Relaxed point defects in MgHgO2 (R-3m)

Each is one defect in a periodic cell, named by the atoms that it adds and removes. Nearby atoms may have rearranged, and its site needn't be the most stable one. Unless it was free, the lattice is the bulk crystal's, which may come from another functional.

N in place of one O atom (Hg16Mg16NO31, charge +1, atomic moments summing to 1.4 μB), loosely relaxed in HSE06:
64
Lattice="6.3983 -3.6941 -6.0142 0 7.3881 -6.0142 6.3983 3.6941 6.0142" pbc="T T T"
Hg 4.807 2.772 -9.02
Hg 7.993 2.772 -9.02
Hg 6.4 5.531 -9.019
O 6.4 -0.061 -7.075
O 3.15 5.568 -7.075
O 9.651 5.568 -7.075
O 4.831 2.786 -7.029
O 7.97 2.786 -7.029
O 6.4 5.504 -7.029
Mg 6.4 1.72 -6.149
Mg 4.693 4.678 -6.15
Mg 8.108 4.678 -6.15
Mg 3.204 1.846 -6.014
Mg 0.002 7.387 -6.013
Mg 6.4 7.383 -6.013
O 6.4 -1.839 -4.981
O 4.832 0.954 -4.999
O 7.969 0.954 -4.999
O 3.245 3.703 -4.999
O 9.556 3.703 -4.999
O 4.813 6.42 -4.999
O 7.988 6.42 -4.999
O 1.609 6.459 -4.982
O 11.191 6.459 -4.982
N 6.4 3.691 -4.827
Hg 1.608 0.925 -2.993
Hg 4.814 0.924 -3.015
Hg 7.986 0.924 -3.015
Hg 11.192 0.926 -2.993
Hg 3.211 3.7 -3.015
Hg 9.59 3.701 -3.015
Hg 4.798 6.449 -3.016
Hg 8.003 6.449 -3.016
Hg 6.4 9.224 -2.993
Hg 6.4 3.692 -2.837
O 1.596 0.919 -1.018
O 4.805 0.913 -1.033
O 7.997 0.913 -1.033
O 11.204 0.918 -1.018
O 3.197 3.699 -1.033
O 9.604 3.699 -1.033
O 4.793 6.464 -1.033
O 8.008 6.464 -1.033
O 6.4 9.238 -1.017
O 6.401 3.692 -0.898
Mg 3.189 0.006 -0.011
Mg 9.611 0.006 -0.011
Mg 1.602 2.755 -0.01
Mg 4.785 2.759 0.039
Mg 8.015 2.759 0.039
Mg 11.198 2.755 -0.01
Mg 3.198 5.54 0.001
Mg 6.4 5.557 0.039
Mg 4.814 8.317 -0.011
Mg 7.987 8.317 -0.012
O 3.194 1.842 1.008
O 6.4 1.822 1.044
O 9.606 1.842 1.008
O 4.78 4.628 1.043
O 8.02 4.628 1.043
O 6.4 7.394 1.008
Hg 3.22 1.856 2.977
Hg 9.58 1.856 2.977
Hg 6.4 7.363 2.978

N in place of one O atom (Hg16Mg16NO31, atomic moments summing to 0.7 μB), loosely relaxed in HSE06:
64
Lattice="6.3983 -3.6941 -6.0142 0 7.3881 -6.0142 6.3983 3.6941 6.0142" pbc="T T T"
Hg 4.801 2.767 -9.019
O 6.401 -0.031 -7.056
O 3.189 5.552 -7.058
O 6.401 5.552 -7.056
O 9.613 5.552 -7.06
O 4.813 2.777 -7.039
O 7.988 2.777 -7.039
Mg 4.785 4.664 -6.071
Mg 8.018 4.663 -6.077
Mg 3.209 1.845 -6.019
Mg 6.403 1.778 -6.029
Mg 1.605 4.616 -6.021
O 6.4 -1.857 -4.998
O 4.788 0.889 -5
O 8.014 0.887 -5
O 3.236 3.703 -5
O 9.562 3.703 -5.001
O 1.606 6.459 -4.985
O 4.798 6.476 -5.001
O 8.001 6.471 -5.001
O 11.193 6.459 -4.985
N 6.392 3.598 -4.896
Hg 6.4 -1.846 -3.023
Hg 1.609 0.928 -2.998
Hg 4.801 0.918 -3.019
Hg 8 0.917 -3.019
Hg 11.193 0.928 -2.998
Hg 3.217 3.698 -3.019
Hg 9.582 3.698 -3.019
Hg 1.601 6.461 -3.005
Hg 4.801 6.461 -3.017
Hg 7.998 6.459 -3.017
Hg 6.401 9.232 -2.995
Hg 6.398 3.673 -2.904
O 1.601 0.912 -1.021
O 4.804 0.933 -1.036
O 7.997 0.933 -1.036
O 11.2 0.912 -1.021
O 3.202 3.693 -1.038
O 9.599 3.693 -1.039
O 4.796 6.464 -1.034
O 8.005 6.465 -1.035
O 6.4 9.231 -1.018
O 6.401 3.706 -0.931
Mg 3.203 0.005 -0.005
Mg 6.4 0.014 -0.004
Mg 9.597 0.005 -0.005
Mg 1.608 2.754 -0.009
Mg 4.803 2.777 0.014
Mg 7.998 2.776 0.014
Mg 11.193 2.755 -0.009
Mg 3.194 5.538 -0.005
Mg 6.4 5.544 0.013
Mg 4.798 8.311 -0.007
Mg 6.4 11.073 0.001
O 3.205 1.844 1.016
O 6.4 1.841 1.043
O 9.596 1.844 1.017
O 4.784 4.636 1.04
O 8.017 4.636 1.04
O 6.4 7.392 1.02
Hg 3.208 1.85 2.991
Hg 9.594 1.849 2.992
Hg 6.4 7.38 2.996

N in place of one O atom (Hg16Mg16NO31, charge -1), relaxed in HSE06:
64
Lattice="6.3983 -3.6941 -6.0142 0 7.3881 -6.0142 6.3983 3.6941 6.0142" pbc="T T T"
O 4.791 2.762 -7.053
O 8.008 2.76 -7.053
O 6.4 5.547 -7.053
O 6.4 -0.002 -7.044
O 3.2 5.539 -7.049
O 9.6 5.538 -7.048
Mg 6.403 1.859 -5.971
Mg 4.813 4.606 -5.973
Mg 7.987 4.609 -5.972
Mg 0.002 7.387 -6.01
O 6.4 -1.851 -4.996
O 4.777 0.884 -5.005
O 8.024 0.884 -5.005
O 3.155 3.694 -5.009
O 9.646 3.693 -5.009
O 1.598 6.467 -4.996
O 4.777 6.504 -5.006
O 8.024 6.503 -5.005
O 11.202 6.466 -4.997
N 6.4 3.694 -4.909
Hg 6.399 -1.839 -3.013
Hg 1.612 0.926 -3
Hg 4.81 0.941 -3.025
Hg 7.99 0.941 -3.025
Hg 11.19 0.926 -3
Hg 0.002 3.694 -3.01
Hg 3.223 3.69 -3.029
Hg 6.402 3.692 -2.957
Hg 9.578 3.691 -3.029
Hg 4.81 6.443 -3.025
Hg 7.989 6.444 -3.025
Hg 1.609 6.458 -3.014
Hg 11.191 6.459 -3.014
Hg 6.401 9.221 -2.998
O 1.599 0.92 -1.022
O 4.801 0.929 -1.04
O 7.999 0.929 -1.041
O 11.201 0.92 -1.022
O 3.21 3.687 -1.044
O 9.591 3.688 -1.044
O 4.81 6.455 -1.04
O 7.991 6.456 -1.04
O 6.4 9.234 -1.02
O 6.401 3.689 -0.935
Mg 3.204 0.003 -0.009
Mg 6.4 -0.003 -0.008
Mg 9.596 0.004 -0.009
Mg 1.609 2.77 -0.009
Mg 4.816 2.777 -0.007
Mg 7.985 2.777 -0.007
Mg 11.192 2.77 -0.008
Mg 3.203 5.539 -0.01
Mg 6.401 5.52 -0.006
Mg 9.599 5.539 -0.01
Mg 4.803 8.304 -0.008
Mg 7.997 8.304 -0.008
O 3.204 1.849 1.018
O 6.4 1.827 1.043
O 9.597 1.849 1.019
O 4.786 4.624 1.041
O 8.015 4.624 1.041
O 6.4 7.383 1.023
Hg 3.199 1.844 2.999
Hg 9.601 1.844 2.999
